Relaxed structures from a DFT study of these cases:
- a 2-atom Co cluster on θ-TaN(0001), with a full layer of NH in the places of the next N
- a single Co adatom on θ-TaN(0001), with a full layer of NH in the places of the next N
- a 3-atom Co cluster on θ-TaN(0001), with a full layer of NH in the places of the next N
- a 4-atom Co cluster on θ-TaN(0001), with a full layer of NH in the places of the next N
- a 5-atom Co cluster on θ-TaN(0001), with a full layer of NH in the places of the next N
- a 6-atom Co cluster on θ-TaN(0001), with a full layer of NH in the places of the next N

They can include metastable forms and reference structures, such as a clean host or a free molecule. Learned potentials proposed many of the starting structures, and made any amorphous part.

A slab (Co4H12N48Ta48, net moment 14.1 μB), relaxed in r2SCAN+rVV10 with the first 36 atoms held:
112
Lattice="10.1499 0 0 -5.0749 8.79 0 0 0 29.4" pbc="T T F"
Ta 0 0 2
Ta 5.075 0 2
Ta 2.537 1.465 2
Ta 7.612 1.465 2
Ta 0 2.93 2
Ta 5.075 2.93 2
Ta -2.538 4.395 2
Ta 2.537 4.395 2
Ta 0 5.86 2
Ta 5.075 5.86 2
Ta -2.538 7.325 2
Ta 2.537 7.325 2
N 3.383 0 3.44
N 8.458 0 3.44
N 0.846 1.465 3.44
N 5.921 1.465 3.44
N -1.692 2.93 3.44
N 3.383 2.93 3.44
N 0.846 4.395 3.44
N 5.921 4.395 3.44
N -1.692 5.86 3.44
N 3.383 5.86 3.44
N -4.229 7.325 3.44
N 0.846 7.325 3.44
Ta 0 0 4.88
Ta 5.075 0 4.88
Ta 2.537 1.465 4.88
Ta 7.612 1.465 4.88
Ta 0 2.93 4.88
Ta 5.075 2.93 4.88
Ta -2.538 4.395 4.88
Ta 2.537 4.395 4.88
Ta 0 5.86 4.88
Ta 5.075 5.86 4.88
Ta -2.538 7.325 4.88
Ta 2.537 7.325 4.88
N 8.458 0.001 6.314
N 0.845 1.464 6.314
N 5.92 1.466 6.317
N -1.691 2.93 6.314
N 3.383 2.931 6.316
N 0.848 4.395 6.317
N 5.92 4.395 6.316
N -1.691 5.86 6.315
N 3.383 5.859 6.316
N 0.846 7.326 6.314
N 5.92 7.324 6.318
N -1.692 8.789 6.314
Ta 5.073 0.002 7.768
Ta 2.538 1.465 7.767
Ta 7.612 1.468 7.768
Ta 0.003 2.929 7.768
Ta 5.073 2.933 7.773
Ta -2.538 4.395 7.768
Ta 2.542 4.395 7.773
Ta 0.003 5.861 7.768
Ta 5.073 5.857 7.773
Ta -2.539 7.322 7.768
Ta 2.538 7.325 7.768
Ta 5.073 8.788 7.768
N 8.451 0.002 9.175
N 0.849 1.459 9.174
N 5.914 1.475 9.179
N -1.688 2.936 9.175
N 3.383 2.93 9.177
N 0.859 4.395 9.181
N 5.922 4.394 9.181
N -1.688 5.854 9.175
N 3.382 5.86 9.179
N 0.849 7.331 9.175
N 5.914 7.315 9.18
N -1.699 8.788 9.174
Ta 5.079 0.019 10.64
Ta 2.531 1.447 10.623
Ta 7.592 1.473 10.641
Ta 0.015 2.945 10.639
Ta -2.523 4.394 10.624
Ta 0.014 5.845 10.64
Ta -2.56 7.317 10.641
Ta 2.531 7.343 10.625
Ta 5.079 8.771 10.641
Ta 5.083 2.917 10.659
Ta 2.53 4.395 10.663
Ta 5.081 5.872 10.659
N 8.46 0.017 11.866
N 0.835 1.461 11.866
N 5.926 1.454 11.881
N -1.679 2.921 11.865
N 3.36 2.895 11.936
N 0.836 4.395 11.88
N 5.947 4.4 11.95
N -1.68 5.869 11.866
N 3.357 5.896 11.943
N -4.225 7.335 11.881
N 0.832 7.329 11.866
N -1.69 8.773 11.865
H 3.107 2.438 12.815
H 6.497 4.413 12.812
H 3.094 6.331 12.829
H 8.465 0.048 12.879
H 0.812 1.464 12.88
H 5.928 1.45 12.899
H -1.642 2.898 12.878
H 0.848 4.397 12.896
Co 4.217 4.409 12.944
H -1.647 5.891 12.878
H 0.802 7.342 12.879
H 5.92 7.324 12.897
H -1.686 8.738 12.878
Co 5.145 3.2 14.903
Co 3.002 4.096 14.895
Co 4.835 5.453 15.029

A slab (Co4H12N48Ta48, net moment 9.7 μB), relaxed in RPBE with the first 36 atoms held:
112
Lattice="10.1499 0 0 -5.0749 8.79 0 0 0 29.4" pbc="T T F"
Ta 0 0 2
Ta 5.075 0 2
Ta 2.537 1.465 2
Ta 7.612 1.465 2
Ta 0 2.93 2
Ta 5.075 2.93 2
Ta -2.538 4.395 2
Ta 2.537 4.395 2
Ta 0 5.86 2
Ta 5.075 5.86 2
Ta -2.538 7.325 2
Ta 2.537 7.325 2
N 3.383 0 3.44
N 8.458 0 3.44
N 0.846 1.465 3.44
N 5.921 1.465 3.44
N -1.692 2.93 3.44
N 3.383 2.93 3.44
N 0.846 4.395 3.44
N 5.921 4.395 3.44
N -1.692 5.86 3.44
N 3.383 5.86 3.44
N -4.229 7.325 3.44
N 0.846 7.325 3.44
Ta 0 0 4.88
Ta 5.075 0 4.88
Ta 2.537 1.465 4.88
Ta 7.612 1.465 4.88
Ta 0 2.93 4.88
Ta 5.075 2.93 4.88
Ta -2.538 4.395 4.88
Ta 2.537 4.395 4.88
Ta 0 5.86 4.88
Ta 5.075 5.86 4.88
Ta -2.538 7.325 4.88
Ta 2.537 7.325 4.88
N 3.383 0 6.335
N 8.458 0 6.336
N 0.846 1.465 6.335
N 5.921 1.465 6.335
N -1.692 2.93 6.336
N 3.383 2.93 6.335
N 0.846 4.395 6.336
N 5.921 4.395 6.335
N -1.692 5.86 6.335
N 3.383 5.86 6.335
N -4.229 7.325 6.335
N 0.846 7.325 6.336
Ta 0 0 7.814
Ta 5.075 0 7.814
Ta 2.537 1.465 7.814
Ta 7.613 1.465 7.814
Ta 0 2.93 7.815
Ta 5.075 2.93 7.813
Ta -2.537 4.395 7.814
Ta 2.537 4.395 7.814
Ta 0 5.86 7.815
Ta 5.075 5.861 7.814
Ta -2.538 7.325 7.814
Ta 2.537 7.325 7.815
N 3.383 0.001 9.239
N 8.458 0 9.24
N 0.846 1.466 9.24
N 5.92 1.466 9.239
N -1.692 2.93 9.24
N 3.384 2.93 9.238
N 0.845 4.395 9.241
N 5.921 4.396 9.237
N -1.692 5.86 9.24
N 3.384 5.86 9.239
N -4.229 7.325 9.239
N 0.846 7.325 9.24
Ta 0 0.001 10.726
Ta 5.075 0.001 10.725
Ta 2.537 1.466 10.724
Ta 7.612 1.465 10.726
Ta -0.001 2.93 10.727
Ta 5.076 2.932 10.722
Ta -2.538 4.396 10.725
Ta 2.537 4.395 10.726
Ta 0 5.86 10.728
Ta 5.076 5.86 10.723
Ta -2.538 7.325 10.725
Ta 2.537 7.325 10.727
N 3.383 0.001 11.977
N 8.458 0 11.981
N 0.847 1.465 11.981
N 5.919 1.466 11.977
N -1.692 2.931 11.981
N 3.384 2.93 11.977
N 0.846 4.394 11.982
N 5.921 4.395 11.976
N -1.692 5.861 11.982
N 3.384 5.86 11.98
N -4.229 7.326 11.98
N 0.845 7.326 11.982
H 3.382 0.004 12.994
H 8.453 0 12.999
H 0.858 1.471 12.999
H 5.899 1.486 12.997
H 3.413 2.921 12.997
H 8.447 2.937 13
H 0.853 4.389 13
H 5.916 4.395 12.998
H -1.71 5.852 13
H 3.399 5.852 12.999
H 0.846 7.338 13
H 5.915 7.31 12.998
Co 4.111 4.047 15.83
Co 6.491 2.875 15.852
Co 6.057 5 15.951
Co 4.552 1.943 16.113

A slab (Co4H12N48Ta48, net moment 7.7 μB), relaxed in r2SCAN+rVV10 with the first 36 atoms held:
112
Lattice="10.1499 0 0 -5.0749 8.79 0 0 0 29.4" pbc="T T F"
Ta 0 0 2
Ta 5.075 0 2
Ta 2.537 1.465 2
Ta 7.612 1.465 2
Ta 0 2.93 2
Ta 5.075 2.93 2
Ta -2.538 4.395 2
Ta 2.537 4.395 2
Ta 0 5.86 2
Ta 5.075 5.86 2
Ta -2.538 7.325 2
Ta 2.537 7.325 2
N 3.383 0 3.44
N 8.458 0 3.44
N 0.846 1.465 3.44
N 5.921 1.465 3.44
N -1.692 2.93 3.44
N 3.383 2.93 3.44
N 0.846 4.395 3.44
N 5.921 4.395 3.44
N -1.692 5.86 3.44
N 3.383 5.86 3.44
N -4.229 7.325 3.44
N 0.846 7.325 3.44
Ta 0 0 4.88
Ta 5.075 0 4.88
Ta 2.537 1.465 4.88
Ta 7.612 1.465 4.88
Ta 0 2.93 4.88
Ta 5.075 2.93 4.88
Ta -2.538 4.395 4.88
Ta 2.537 4.395 4.88
Ta 0 5.86 4.88
Ta 5.075 5.86 4.88
Ta -2.538 7.325 4.88
Ta 2.537 7.325 4.88
N 8.461 0.006 6.317
N 0.844 1.465 6.316
N 5.922 1.462 6.321
N -1.691 2.929 6.316
N 3.384 2.931 6.316
N 0.847 4.398 6.321
N 5.919 4.395 6.316
N -1.691 5.862 6.316
N 3.386 5.854 6.317
N 0.839 7.325 6.317
N 5.917 7.325 6.321
N -1.691 8.788 6.316
Ta 2.537 7.325 7.734
Ta 0.001 0.005 7.776
Ta 2.537 1.465 7.762
Ta 7.615 1.469 7.776
Ta 0.004 2.937 7.769
Ta 5.079 2.923 7.769
Ta -2.538 4.395 7.762
Ta 2.54 4.392 7.776
Ta -0.004 5.862 7.777
Ta 5.076 5.855 7.776
Ta -2.545 7.325 7.769
Ta -0.004 8.788 7.777
N 8.463 0.011 9.161
N 5.929 1.45 9.199
N 0.837 1.477 9.175
N -1.677 2.928 9.175
N 3.397 2.932 9.175
N 0.854 4.41 9.2
N 5.911 4.383 9.175
N 3.388 5.849 9.162
N -1.697 5.874 9.176
N 0.834 7.325 9.165
N 5.903 7.325 9.198
N -1.697 8.776 9.176
Ta 2.549 7.329 10.494
Ta 2.538 1.465 10.614
Ta 5.095 2.894 10.632
Ta 0.02 2.965 10.632
Ta -2.538 4.396 10.614
Ta -2.58 7.325 10.633
Ta 0.007 0.052 10.695
Ta 7.654 1.499 10.697
Ta 2.579 4.36 10.697
Ta 5.082 5.808 10.695
Ta -0.05 5.88 10.698
Ta -0.049 8.769 10.697
N 3.317 0.012 11.873
N 0.889 1.517 11.873
N 3.406 2.865 11.873
N -1.669 2.994 11.873
N 5.964 4.343 11.872
N -1.759 5.848 11.873
N 5.952 1.415 12.011
N 0.877 4.444 12.011
N 5.857 7.325 12.011
N 8.686 0.396 12.337
N 3.611 5.464 12.334
N 0.391 7.324 12.337
Co 1.837 6.11 12.478
Co 3.927 7.325 12.491
Co 1.839 8.537 12.482
H 3.309 0.064 12.884
H 0.94 1.497 12.883
H 5.731 1.804 12.923
H 3.365 2.835 12.884
H -1.712 3.026 12.884
H 0.655 4.056 12.924
H 6.014 4.361 12.883
H -1.765 5.796 12.884
H -3.848 7.326 12.925
H 9.033 0.996 13.08
H 3.958 4.864 13.078
H -0.299 7.325 13.084
Co 2.518 7.308 14.439

A slab (Co4H12N48Ta48, net moment 3.6 μB), relaxed in RPBE with the first 36 atoms held:
112
Lattice="10.1499 0 0 -5.0749 8.79 0 0 0 29.4" pbc="T T F"
Ta 0 0 2
Ta 5.075 0 2
Ta 2.537 1.465 2
Ta 7.612 1.465 2
Ta 0 2.93 2
Ta 5.075 2.93 2
Ta -2.538 4.395 2
Ta 2.537 4.395 2
Ta 0 5.86 2
Ta 5.075 5.86 2
Ta -2.538 7.325 2
Ta 2.537 7.325 2
N 3.383 0 3.44
N 8.458 0 3.44
N 0.846 1.465 3.44
N 5.921 1.465 3.44
N -1.692 2.93 3.44
N 3.383 2.93 3.44
N 0.846 4.395 3.44
N 5.921 4.395 3.44
N -1.692 5.86 3.44
N 3.383 5.86 3.44
N -4.229 7.325 3.44
N 0.846 7.325 3.44
Ta 0 0 4.88
Ta 5.075 0 4.88
Ta 2.537 1.465 4.88
Ta 7.612 1.465 4.88
Ta 0 2.93 4.88
Ta 5.075 2.93 4.88
Ta -2.538 4.395 4.88
Ta 2.537 4.395 4.88
Ta 0 5.86 4.88
Ta 5.075 5.86 4.88
Ta -2.538 7.325 4.88
Ta 2.537 7.325 4.88
N 8.461 0.005 6.338
N 0.844 1.465 6.338
N 5.922 1.462 6.342
N -1.691 2.929 6.338
N 3.384 2.931 6.338
N 0.847 4.398 6.343
N 5.919 4.395 6.338
N -1.691 5.862 6.338
N 3.386 5.855 6.338
N 0.84 7.325 6.338
N 5.917 7.325 6.343
N -1.691 8.788 6.338
Ta 0 0.004 7.821
Ta 2.537 1.465 7.806
Ta 7.615 1.468 7.821
Ta 0.003 2.936 7.813
Ta 5.079 2.924 7.813
Ta -2.538 4.395 7.806
Ta 2.54 4.392 7.82
Ta -0.004 5.861 7.82
Ta 5.076 5.856 7.82
Ta -2.545 7.325 7.813
Ta 2.537 7.325 7.782
Ta -0.004 8.789 7.82
N 8.461 0.006 9.226
N 0.835 1.475 9.243
N -1.678 2.926 9.243
N 3.397 2.934 9.242
N 5.91 4.385 9.242
N -1.695 5.874 9.242
N 3.388 5.853 9.224
N 0.837 7.326 9.224
N -1.695 8.776 9.242
N 5.931 1.448 9.265
N 0.855 4.412 9.264
N 5.901 7.326 9.265
Ta 2.534 7.319 10.594
Ta 2.538 1.465 10.695
Ta 5.095 2.896 10.714
Ta 0.021 2.966 10.716
Ta -2.537 4.395 10.695
Ta -2.578 7.326 10.714
Ta -0.003 0.047 10.793
Ta 7.654 1.486 10.793
Ta 2.577 4.375 10.79
Ta 5.072 5.814 10.792
Ta -0.037 5.886 10.79
Ta -0.039 8.765 10.792
N 3.314 0.015 11.977
N 0.893 1.518 11.977
N 3.405 2.864 11.976
N -1.67 2.998 11.978
N 5.968 4.343 11.977
N -1.76 5.846 11.977
N 5.944 1.423 12.127
N 0.871 4.438 12.128
N 5.872 7.323 12.127
N 8.695 0.411 12.496
N 3.619 5.451 12.486
N 0.374 7.326 12.487
Co 3.943 7.328 12.646
Co 1.837 8.545 12.646
Co 1.838 6.114 12.654
H 3.295 0.067 12.993
H 0.947 1.508 12.994
H 5.723 1.805 13.048
H 3.369 2.82 12.993
H -1.705 3.04 12.994
H 6.022 4.353 12.993
H -1.781 5.793 12.993
H -3.837 7.322 13.048
H 0.652 4.058 13.051
H 9.042 1.012 13.248
H 3.968 4.847 13.233
H -0.323 7.326 13.235
Co 2.538 7.33 14.64

A slab (Co5H12N48Ta48, net moment 10.6 μB), relaxed in PBEsol with the first 36 atoms held:
113
Lattice="10.1499 0 0 -5.0749 8.79 0 0 0 29.4" pbc="T T F"
Ta 0 0 2
Ta 5.075 0 2
Ta 2.537 1.465 2
Ta 7.612 1.465 2
Ta 0 2.93 2
Ta 5.075 2.93 2
Ta -2.538 4.395 2
Ta 2.537 4.395 2
Ta 0 5.86 2
Ta 5.075 5.86 2
Ta -2.538 7.325 2
Ta 2.537 7.325 2
N 3.383 0 3.44
N 8.458 0 3.44
N 0.846 1.465 3.44
N 5.921 1.465 3.44
N -1.692 2.93 3.44
N 3.383 2.93 3.44
N 0.846 4.395 3.44
N 5.921 4.395 3.44
N -1.692 5.86 3.44
N 3.383 5.86 3.44
N -4.229 7.325 3.44
N 0.846 7.325 3.44
Ta 0 0 4.88
Ta 5.075 0 4.88
Ta 2.537 1.465 4.88
Ta 7.612 1.465 4.88
Ta 0 2.93 4.88
Ta 5.075 2.93 4.88
Ta -2.538 4.395 4.88
Ta 2.537 4.395 4.88
Ta 0 5.86 4.88
Ta 5.075 5.86 4.88
Ta -2.538 7.325 4.88
Ta 2.537 7.325 4.88
N 3.385 0.003 6.313
N 8.459 0.002 6.315
N 0.847 1.466 6.317
N 5.922 1.463 6.317
N -1.689 2.927 6.313
N 3.384 2.928 6.315
N 0.844 4.393 6.313
N 5.918 4.392 6.31
N -1.693 5.86 6.307
N 3.381 5.86 6.309
N 0.844 7.327 6.313
N 5.918 7.328 6.31
Ta 7.613 4.39 7.747
Ta -0.003 5.86 7.748
Ta -2.537 7.331 7.747
Ta 0.001 0.004 7.765
Ta 5.075 -0.001 7.766
Ta 2.539 1.468 7.764
Ta 7.614 1.463 7.764
Ta 0.001 2.931 7.766
Ta 5.076 2.926 7.765
Ta 2.536 4.394 7.753
Ta 5.072 5.86 7.751
Ta 2.536 7.327 7.753
N -1.693 5.86 9.15
N 3.396 0.007 9.178
N 5.924 1.45 9.194
N 0.849 1.48 9.194
N -1.679 2.923 9.177
N 3.384 2.934 9.173
N 0.838 4.402 9.168
N 5.916 4.392 9.158
N 3.372 5.86 9.157
N 0.838 7.317 9.168
N 5.916 7.327 9.157
N 3.383 8.786 9.173
Ta 2.537 1.476 10.63
Ta 7.612 1.453 10.63
Ta 5.081 2.946 10.646
Ta 2.539 4.401 10.602
Ta 7.6 4.408 10.578
Ta -0.006 5.86 10.62
Ta 5.065 5.86 10.605
Ta -2.55 7.312 10.578
Ta 2.539 7.318 10.602
Ta 5.081 8.773 10.646
Ta 0.02 2.949 10.662
Ta 0.019 8.771 10.663
N 5.921 4.42 11.843
N 5.921 7.298 11.844
N 3.378 2.95 11.938
N 8.343 2.989 11.928
N -1.756 5.86 11.873
N 3.372 5.86 11.862
N -1.806 8.729 11.928
N 3.378 8.769 11.937
N 0.922 1.383 11.976
N 5.996 1.544 11.976
N 0.816 4.434 12.036
N 0.816 7.284 12.036
H 1.715 4.584 12.574
H 1.714 7.138 12.576
Co 4.327 1.224 12.754
Co -0.745 1.708 12.755
H 8.003 3.461 12.792
H -2.144 5.863 12.837
H -2.147 8.258 12.792
H 1.459 1.288 12.857
H 6.534 1.642 12.855
H 3.214 3.223 12.92
H 5.923 4.434 12.864
H 3.481 5.861 12.88
H 5.923 7.287 12.865
H 3.213 8.501 12.92
Co -0.152 5.858 13.208
Co 0.082 3.621 13.698
Co 0.078 8.098 13.693

A slab (Co5H12N48Ta48, net moment 10.8 μB), relaxed in PBEsol with the first 36 atoms held:
113
Lattice="10.1499 0 0 -5.0749 8.79 0 0 0 29.4" pbc="T T F"
Ta 0 0 2
Ta 5.075 0 2
Ta 2.537 1.465 2
Ta 7.612 1.465 2
Ta 0 2.93 2
Ta 5.075 2.93 2
Ta -2.538 4.395 2
Ta 2.537 4.395 2
Ta 0 5.86 2
Ta 5.075 5.86 2
Ta -2.538 7.325 2
Ta 2.537 7.325 2
N 3.383 0 3.44
N 8.458 0 3.44
N 0.846 1.465 3.44
N 5.921 1.465 3.44
N -1.692 2.93 3.44
N 3.383 2.93 3.44
N 0.846 4.395 3.44
N 5.921 4.395 3.44
N -1.692 5.86 3.44
N 3.383 5.86 3.44
N -4.229 7.325 3.44
N 0.846 7.325 3.44
Ta 0 0 4.88
Ta 5.075 0 4.88
Ta 2.537 1.465 4.88
Ta 7.612 1.465 4.88
Ta 0 2.93 4.88
Ta 5.075 2.93 4.88
Ta -2.538 4.395 4.88
Ta 2.537 4.395 4.88
Ta 0 5.86 4.88
Ta 5.075 5.86 4.88
Ta -2.538 7.325 4.88
Ta 2.537 7.325 4.88
N 3.385 0.003 6.312
N 8.459 0.002 6.314
N 0.847 1.466 6.316
N 5.921 1.464 6.316
N -1.689 2.927 6.312
N 3.384 2.928 6.314
N 0.844 4.393 6.312
N 5.918 4.392 6.31
N -1.693 5.86 6.307
N 3.381 5.86 6.308
N 0.844 7.327 6.312
N 5.918 7.328 6.31
Ta 7.613 4.389 7.747
Ta -0.003 5.86 7.748
Ta -2.537 7.33 7.747
Ta 0.001 0.004 7.763
Ta 5.075 -0.001 7.764
Ta 2.539 1.468 7.763
Ta 7.613 1.462 7.762
Ta 0 2.931 7.764
Ta 5.076 2.926 7.763
Ta 2.536 4.394 7.752
Ta 5.072 5.86 7.751
Ta 2.535 7.326 7.752
N 3.396 0.005 9.175
N 5.925 1.449 9.191
N 0.85 1.481 9.191
N -1.679 2.925 9.174
N 3.383 2.935 9.17
N 0.835 4.402 9.168
N 5.916 4.391 9.157
N -1.692 5.86 9.15
N 3.373 5.86 9.156
N 0.836 7.318 9.168
N 5.916 7.329 9.157
N 3.383 8.785 9.17
Ta 2.54 1.479 10.627
Ta 7.616 1.451 10.627
Ta 5.076 2.94 10.644
Ta 2.54 4.399 10.602
Ta 7.6 4.407 10.578
Ta -0.006 5.86 10.622
Ta 5.065 5.86 10.604
Ta -2.55 7.313 10.578
Ta 2.54 7.32 10.602
Ta 5.076 8.78 10.644
Ta 0.021 2.948 10.656
Ta 0.021 8.772 10.656
N 5.919 4.42 11.842
N 5.919 7.301 11.842
N 3.38 2.944 11.919
N 8.341 2.974 11.919
N -1.759 5.86 11.878
N 3.376 5.86 11.863
N -1.809 8.745 11.92
N 3.38 8.776 11.918
N 0.911 1.379 11.978
N 5.986 1.552 11.978
N 0.815 4.435 12.042
N 0.815 7.284 12.042
H 1.743 4.597 12.532
H 1.744 7.124 12.532
Co 4.391 1.108 12.842
H 1.483 1.238 12.832
H 6.557 1.695 12.833
Co -0.681 1.827 12.846
H 7.996 3.455 12.778
H -2.178 5.859 12.828
H -2.156 8.266 12.778
H 3.248 3.151 12.921
H 5.916 4.427 12.864
H 3.498 5.86 12.88
H 5.916 7.294 12.864
H 3.248 8.572 12.921
Co -0.17 5.862 13.207
Co 0.163 3.657 13.761
Co 0.162 8.068 13.757

A slab (Co5H12N48Ta48, net moment 5.6 μB), relaxed in PBEsol with the first 36 atoms held:
113
Lattice="10.1499 0 0 -5.0749 8.79 0 0 0 29.4" pbc="T T F"
Ta 0 0 2
Ta 5.075 0 2
Ta 2.537 1.465 2
Ta 7.612 1.465 2
Ta 0 2.93 2
Ta 5.075 2.93 2
Ta -2.538 4.395 2
Ta 2.537 4.395 2
Ta 0 5.86 2
Ta 5.075 5.86 2
Ta -2.538 7.325 2
Ta 2.537 7.325 2
N 3.383 0 3.44
N 8.458 0 3.44
N 0.846 1.465 3.44
N 5.921 1.465 3.44
N -1.692 2.93 3.44
N 3.383 2.93 3.44
N 0.846 4.395 3.44
N 5.921 4.395 3.44
N -1.692 5.86 3.44
N 3.383 5.86 3.44
N -4.229 7.325 3.44
N 0.846 7.325 3.44
Ta 0 0 4.88
Ta 5.075 0 4.88
Ta 2.537 1.465 4.88
Ta 7.612 1.465 4.88
Ta 0 2.93 4.88
Ta 5.075 2.93 4.88
Ta -2.538 4.395 4.88
Ta 2.537 4.395 4.88
Ta 0 5.86 4.88
Ta 5.075 5.86 4.88
Ta -2.538 7.325 4.88
Ta 2.537 7.325 4.88
N 8.461 0.005 6.31
N 0.844 1.465 6.31
N 5.922 1.462 6.315
N -1.691 2.929 6.31
N 3.384 2.932 6.311
N 0.847 4.398 6.314
N 5.919 4.395 6.31
N -1.69 5.862 6.311
N 3.386 5.855 6.31
N 0.84 7.325 6.311
N 5.917 7.325 6.315
N -1.691 8.788 6.31
Ta 2.537 7.324 7.728
Ta 0.001 0.004 7.763
Ta 2.537 1.465 7.752
Ta 7.615 1.469 7.763
Ta 0.004 2.937 7.757
Ta 5.078 2.923 7.758
Ta -2.537 4.395 7.752
Ta 2.54 4.392 7.765
Ta -0.004 5.861 7.765
Ta 5.075 5.855 7.763
Ta -2.545 7.325 7.758
Ta -0.005 8.788 7.763
N 8.466 0.014 9.143
N 3.39 5.845 9.146
N 0.829 7.323 9.146
N 0.837 1.477 9.159
N 5.928 1.452 9.18
N -1.678 2.929 9.159
N 3.397 2.934 9.161
N 0.853 4.408 9.18
N 5.911 4.384 9.16
N -1.696 5.874 9.161
N 5.905 7.325 9.18
N -1.697 8.776 9.16
Ta 2.546 7.34 10.48
Ta 2.538 1.467 10.593
Ta 5.091 2.895 10.61
Ta 0.017 2.96 10.607
Ta -2.536 4.396 10.593
Ta -2.576 7.322 10.61
Ta 0.003 0.047 10.669
Ta 7.651 1.491 10.669
Ta 2.576 4.379 10.674
Ta 5.08 5.814 10.662
Ta -0.034 5.885 10.673
Ta -0.042 8.771 10.662
N 3.324 0.011 11.844
N 0.885 1.51 11.847
N 3.401 2.877 11.847
N -1.672 2.987 11.847
N 5.96 4.349 11.844
N -1.747 5.849 11.847
N 5.955 1.405 11.973
N 0.865 4.429 11.963
N 5.851 7.325 11.973
N 8.683 0.389 12.333
N 3.604 5.474 12.297
N 0.401 7.324 12.296
Co 1.811 6.067 12.549
Co 3.936 7.324 12.456
Co 1.837 8.536 12.456
H 3.324 0.059 12.864
H 0.932 1.496 12.867
H 5.74 1.773 12.907
H 3.353 2.872 12.868
H -1.708 3.02 12.867
H 0.648 4.053 12.893
H 6.001 4.373 12.864
H -1.727 5.806 12.868
H -3.872 7.323 12.907
H 9.045 1.016 13.062
H 3.965 4.894 13.066
H -0.282 7.346 13.066
Co 2.601 7.437 14.388
Co 1.608 5.737 14.912

A slab (Co5H12N48Ta48, net moment 5.6 μB), relaxed in PBEsol with the first 36 atoms held:
113
Lattice="10.1499 0 0 -5.0749 8.79 0 0 0 29.4" pbc="T T F"
Ta 0 0 2
Ta 5.075 0 2
Ta 2.537 1.465 2
Ta 7.612 1.465 2
Ta 0 2.93 2
Ta 5.075 2.93 2
Ta -2.538 4.395 2
Ta 2.537 4.395 2
Ta 0 5.86 2
Ta 5.075 5.86 2
Ta -2.538 7.325 2
Ta 2.537 7.325 2
N 3.383 0 3.44
N 8.458 0 3.44
N 0.846 1.465 3.44
N 5.921 1.465 3.44
N -1.692 2.93 3.44
N 3.383 2.93 3.44
N 0.846 4.395 3.44
N 5.921 4.395 3.44
N -1.692 5.86 3.44
N 3.383 5.86 3.44
N -4.229 7.325 3.44
N 0.846 7.325 3.44
Ta 0 0 4.88
Ta 5.075 0 4.88
Ta 2.537 1.465 4.88
Ta 7.612 1.465 4.88
Ta 0 2.93 4.88
Ta 5.075 2.93 4.88
Ta -2.538 4.395 4.88
Ta 2.537 4.395 4.88
Ta 0 5.86 4.88
Ta 5.075 5.86 4.88
Ta -2.538 7.325 4.88
Ta 2.537 7.325 4.88
N 8.463 0.004 6.312
N 0.844 1.463 6.314
N 5.923 1.466 6.312
N 3.383 2.933 6.312
N 8.458 2.927 6.312
N 0.849 4.394 6.312
N 5.919 4.397 6.314
N -1.695 5.862 6.31
N 3.388 5.856 6.312
N -4.23 7.325 6.32
N 0.842 7.325 6.304
N -1.695 8.788 6.31
Ta 5.07 0.002 7.743
Ta -0.005 5.858 7.743
Ta 2.543 7.325 7.73
Ta 0 0.001 7.771
Ta 2.536 1.466 7.755
Ta 7.617 1.465 7.766
Ta 0.003 2.931 7.757
Ta 5.078 2.928 7.757
Ta 2.542 4.394 7.766
Ta 7.611 4.394 7.755
Ta 5.075 5.858 7.771
Ta -2.542 7.325 7.765
N 0.83 7.325 9.103
N 8.464 0.009 9.165
N 0.842 1.471 9.17
N 5.927 1.462 9.168
N -1.684 2.929 9.168
N 3.391 2.931 9.168
N 0.852 4.398 9.168
N 5.917 4.389 9.17
N -1.695 5.866 9.164
N 3.389 5.851 9.164
N 5.913 7.325 9.201
N -1.695 8.784 9.164
Ta 2.477 7.325 10.504
Ta 5.059 0.025 10.604
Ta 2.543 1.461 10.601
Ta 0.019 2.939 10.617
Ta 5.094 2.921 10.617
Ta -2.532 4.399 10.601
Ta -0.016 5.835 10.604
Ta -2.564 7.325 10.641
Ta 0.009 0.034 10.681
Ta 7.644 1.492 10.667
Ta 2.569 4.368 10.667
Ta 5.084 5.826 10.681
N 0.839 7.325 11.775
N 0.892 1.493 11.861
N 3.402 2.872 11.86
N -1.673 2.988 11.86
N 5.967 4.367 11.861
N -1.69 5.88 11.921
N -1.69 8.77 11.921
N 5.937 1.446 11.955
N 0.863 4.414 11.955
N 5.864 7.325 11.993
N 8.664 0.374 12.325
N 3.589 5.486 12.324
Co 3.912 7.325 12.484
Co 1.823 6.036 12.667
Co 1.823 8.615 12.667
H 3.199 0.357 12.86
H 0.92 1.501 12.882
H 5.644 1.772 12.884
H 3.351 2.86 12.881
H -1.724 3.001 12.881
H 0.57 4.09 12.885
H 5.995 4.36 12.882
H -1.876 5.504 12.86
H -3.878 7.325 12.937
H 9.036 1.009 13.047
H 3.962 4.852 13.046
Co -0.535 7.325 13.003
Co 1.069 7.326 14.456
H -0.614 7.326 14.676
